Relaxed surfaces of MoNiP2 (P63/mmc)

Miller indices refer to the conventional cell with roughly a = 3.3 Å, c = 11.1 Å. A slab's termination, or an adsorbate's site, needn't be the most stable one. Unless it was free, the lattice is the bulk crystal's, which may come from another functional.

A (10-13) slab (20 Mo, 20 Ni and 40 P atoms), relaxed in r2SCAN:
80
Lattice="6.6629 0 0 1.6657 14.102 0 0 0 25.9688" pbc="T T F"
P 1.667 11.578 7.658
P 4.995 11.552 7.93
Mo 3.318 9.943 8.044
Mo 6.675 9.946 8.042
Ni 1.666 13.673 8.03
P 3.33 4.507 8.343
P 6.664 4.484 8.351
P 3.334 7.6 8.369
P 6.66 7.606 8.375
Ni 1.659 6.015 8.575
Ni 5.004 6.009 8.581
P 1.749 0.521 8.701
P 4.913 0.521 8.7
Mo 3.331 2.229 9.186
Mo 6.663 2.192 9.186
Ni 3.383 12.401 9.455
Ni 6.611 12.401 9.455
Mo 1.665 8.344 10.147
Mo 4.997 8.342 10.145
P 3.324 10.221 10.321
P 6.67 10.222 10.32
Ni 3.331 4.483 10.716
Ni 6.663 4.48 10.719
P 1.658 2.865 10.763
P 5.005 2.865 10.763
P 1.666 6.01 10.774
P 4.997 6.008 10.778
P 1.666 12.725 10.987
P 4.997 12.73 11.001
Mo 1.673 0.438 11.241
Mo 4.99 0.439 11.24
Ni 1.666 10.56 11.828
Ni 4.997 10.561 11.825
Mo 3.33 6.592 12.49
Mo 6.664 6.593 12.483
P 1.665 8.386 12.592
P 4.998 8.385 12.591
P 3.331 1.038 12.953
P 6.663 1.037 12.954
Ni 1.666 2.624 12.984
Ni 4.997 2.624 12.984
P 3.331 4.211 13.015
P 6.663 4.21 13.016
P 3.333 10.965 13.377
P 6.662 10.965 13.378
Mo 1.667 12.758 13.479
Mo 4.996 12.757 13.486
Ni 3.332 8.79 14.14
Ni 6.663 8.79 14.144
Mo 1.658 4.81 14.728
Mo 5.004 4.809 14.729
P 3.331 6.625 14.982
P 6.663 6.62 14.968
P 1.673 2.383 15.206
P 4.989 2.383 15.206
P 3.331 13.341 15.194
P 6.663 13.342 15.191
Ni 3.331 0.768 15.25
Ni 6.663 0.766 15.253
P 1.673 9.129 15.648
P 4.99 9.128 15.649
Mo 3.332 11.006 15.822
Mo 6.663 11.008 15.824
Ni 1.614 6.949 16.514
Ni 5.049 6.949 16.514
Mo 6.663 3.02 16.783
Mo 3.331 3.056 16.783
P 1.582 4.727 17.268
P 5.081 4.728 17.268
Ni 3.338 13.335 17.394
Ni 6.656 13.341 17.387
P 6.664 0.741 17.626
P 3.33 0.765 17.618
P 5 11.744 17.593
P 1.663 11.75 17.6
Ni 3.331 5.677 17.938
Mo 1.679 9.407 17.925
Mo 4.985 9.404 17.927
P 6.665 7.798 18.039
P 3.33 7.772 18.311

A (10-13) slab (10 Mo, 10 Ni and 20 P atoms), relaxed in r2SCAN with the first 15 atoms held:
40
Lattice="3.3314 0 0 1.6657 14.102 0 0 0 25.3994" pbc="T T F"
P 1.666 2.82 10.7
Ni 3.331 4.395 10.707
P 1.666 5.97 10.713
P 1.666 12.726 11.092
Mo 1.666 0.427 11.276
Ni 1.666 10.56 11.846
Mo 3.331 6.592 12.415
P 1.666 8.395 12.599
P 3.331 1.049 12.978
Ni 1.666 2.624 12.984
P 3.331 4.199 12.991
P 3.331 10.955 13.37
Mo 1.666 12.758 13.554
Ni 3.331 8.79 14.123
Mo 1.666 4.821 14.693
P 1.666 11.527 7.714
Ni 1.666 13.654 7.864
Mo 3.331 9.912 8.039
P 3.331 4.465 8.317
P 3.331 7.579 8.367
Ni 1.666 5.984 8.534
P 1.666 0.485 8.74
Mo 3.331 2.189 9.135
Ni 3.331 12.367 9.523
Mo 1.666 8.311 10.146
P 3.331 10.199 10.323
P 3.331 6.621 14.92
P 1.666 2.4 15.209
Ni 3.331 0.782 15.276
P 3.331 13.361 15.255
P 1.666 9.139 15.616
Mo 3.331 11.009 15.824
Ni 1.666 6.939 16.503
Mo 3.331 3.06 16.776
P 1.666 4.766 17.201
Ni 3.331 13.326 17.442
P 3.331 0.755 17.635
P 1.666 11.716 17.626
Mo 1.666 9.368 17.897
P 3.331 7.732 18.007

A (10-14) slab (12 Mo, 12 Ni and 24 P atoms), relaxed in r2SCAN:
48
Lattice="3.3314 0 0 0 16.0354 0 0 0 25.4714" pbc="T T F"
P 1.666 0.093 7.305
P 0 4.269 7.415
Ni 1.666 5.768 7.809
P 0 7.448 7.841
P 1.666 11.593 7.814
Mo 0 1.812 7.929
Mo 0 9.847 7.882
Ni 1.666 13.866 7.942
P 0 14.184 9.29
P 1.666 2.324 9.552
Ni 0 3.931 9.726
Mo 1.666 7.873 9.7
Ni 0 11.952 9.673
Mo 1.666 15.92 9.787
P 1.666 5.459 9.979
P 0 9.693 10.169
P 1.666 12.049 11.233
P 0 0.244 11.541
Ni 1.666 1.822 11.744
Ni 1.666 9.808 11.726
Mo 0 13.803 11.728
Mo 0 5.792 11.773
P 0 3.362 11.968
P 1.666 7.552 12.14
P 0 9.984 13.332
P 1.666 14.175 13.503
Mo 1.666 3.734 13.743
Ni 0 7.728 13.746
Mo 1.666 11.744 13.699
Ni 0 15.714 13.728
P 1.666 1.257 13.931
P 0 5.487 14.238
P 1.666 7.843 15.302
P 0 12.077 15.493
Mo 0 1.617 15.684
Ni 1.666 13.606 15.745
Ni 1.666 5.584 15.798
Mo 0 9.663 15.772
P 0 15.212 15.92
P 1.666 3.352 16.181
Ni 0 3.67 17.529
Mo 1.666 15.724 17.542
Mo 1.666 7.689 17.59
P 1.666 10.088 17.63
P 0 5.943 17.658
Ni 0 11.768 17.662
P 1.666 13.268 18.056
P 0 1.407 18.166

A (10-10) slab (8 Mo, 8 Ni and 16 P atoms), relaxed in r2SCAN:
32
Lattice="3.3314 0 0 0 11.1334 0 0 0 25.1587" pbc="T T F"
P 0 6.907 7.25
P 0 9.793 7.25
Ni 1.666 5.638 8.317
Ni 1.666 11.063 8.317
Mo 1.666 8.35 8.353
Mo 1.666 2.783 8.525
P 0 1.158 9.104
P 0 4.409 9.104
P 1.666 6.816 10.212
P 1.666 9.884 10.212
Mo 0 2.783 11.047
Ni 0 5.57 11.133
Ni 0 11.13 11.133
Mo 0 8.35 11.183
P 1.666 1.255 12.058
P 1.666 4.312 12.058
P 0 6.821 13.1
P 0 9.879 13.1
Ni 1.666 0.003 14.026
Mo 1.666 2.783 13.975
Ni 1.666 5.563 14.026
Mo 1.666 8.35 14.111
P 0 1.249 14.947
P 0 4.318 14.947
P 1.666 6.725 16.055
P 1.666 9.975 16.055
Mo 0 8.35 16.634
Ni 0 0.071 16.842
Mo 0 2.783 16.806
Ni 0 5.496 16.842
P 1.666 1.34 17.909
P 1.666 4.226 17.909

A (10-12) slab (8 Mo, 8 Ni and 16 P atoms), relaxed in r2SCAN:
32
Lattice="3.3314 0 0 0 12.5398 0 0 0 25.12" pbc="T T F"
P 0 7.578 7.307
Mo 1.666 5.974 7.674
P 1.666 3.7 8.363
Ni 1.666 8.479 8.758
P 1.666 0.626 8.922
Ni 0 2.163 8.867
P 1.666 6.544 9.903
Mo 0 4.722 10.013
P 0 9.279 10.01
Mo 1.666 11.057 10.13
P 0 2.54 11.036
Ni 1.666 1.015 11.262
Ni 0 7.236 11.265
P 0 11.989 11.577
P 0 5.203 12.421
Mo 0 9.721 12.495
Mo 1.666 3.411 12.625
P 1.666 7.928 12.699
P 1.666 1.142 13.543
Ni 1.666 5.895 13.855
Ni 0 12.117 13.858
P 1.666 10.591 14.084
Mo 0 2.075 14.99
P 1.666 3.852 15.11
Mo 1.666 8.41 15.107
P 0 6.588 15.217
P 0 12.505 16.198
Ni 1.666 10.968 16.253
Ni 0 4.652 16.362
P 0 9.432 16.757
Mo 0 7.158 17.446
P 1.666 5.553 17.813

A (11-28) slab (20 Mo, 20 Ni and 40 P atoms), relaxed in r2SCAN:
80
Lattice="5.7702 0 0 0 17.3645 0 0 0 24.4136" pbc="T T F"
P 2.007 0.776 7.291
P 3.763 9.458 7.291
P 2.084 5.209 7.406
P 3.686 13.891 7.406
Mo 2.936 3.003 7.64
Ni 2.73 7.349 7.576
Mo 2.834 11.685 7.64
Ni 3.04 16.031 7.576
P 4.973 3.996 8.289
P 0.918 8.265 8.335
P 0.797 12.678 8.289
P 4.852 16.947 8.335
Ni 0.214 6.063 8.475
Ni 5.556 14.745 8.475
Mo 0.109 1.744 8.564
Mo 5.661 10.427 8.564
P 3.917 6.9 9.324
P 1.854 15.582 9.324
Mo 2.909 0.51 9.589
Ni 2.935 4.893 9.567
Mo 2.861 9.193 9.589
Ni 2.835 13.575 9.567
P 1.957 2.8 9.715
P 3.813 11.482 9.715
P 1 5.691 10.504
P 4.77 14.373 10.504
Ni 0.004 3.633 10.574
Mo 0.009 7.929 10.598
Ni 5.766 12.315 10.574
Mo 5.761 16.611 10.598
P 4.841 1.529 10.712
P 0.929 10.211 10.712
P 3.875 4.371 11.563
P 1.895 13.053 11.563
Ni 2.884 2.285 11.712
Mo 2.925 6.633 11.671
Ni 2.886 10.967 11.712
Mo 2.845 15.315 11.671
P 1.93 0.201 11.783
P 3.84 8.883 11.783
P 0.955 3.103 12.631
P 4.815 11.785 12.631
Ni 0.001 1.018 12.702
Mo 0.04 5.353 12.742
Ni 5.769 9.7 12.702
Mo 5.73 14.035 12.742
P 0.99 7.615 12.851
P 4.78 16.297 12.851
P 3.814 1.775 13.702
P 1.956 10.457 13.702
Mo 2.894 4.057 13.816
Ni 2.889 8.353 13.84
Mo 2.876 12.739 13.816
Ni 2.881 17.035 13.84
P 3.885 6.295 13.91
P 1.885 14.977 13.91
P 0.928 0.503 14.698
P 4.843 9.185 14.698
Mo 5.746 2.793 14.825
Ni 0.05 7.092 14.846
Mo 0.024 11.475 14.825
Ni 5.72 15.775 14.846
P 1.031 5.086 15.089
P 4.739 13.768 15.089
Mo 2.776 1.559 15.85
Ni 3.099 5.922 15.938
Mo 2.994 10.241 15.85
Ni 2.671 14.605 15.938
P 3.803 3.721 16.079
P 2.088 7.99 16.125
P 1.967 12.403 16.079
P 3.682 16.672 16.125
Mo 5.719 0.301 16.774
Ni 5.615 4.636 16.837
Mo 0.051 8.983 16.774
Ni 0.155 13.319 16.837
P 4.969 6.776 17.007
P 0.801 15.459 17.007
P 0.878 2.528 17.123
P 4.892 11.21 17.123
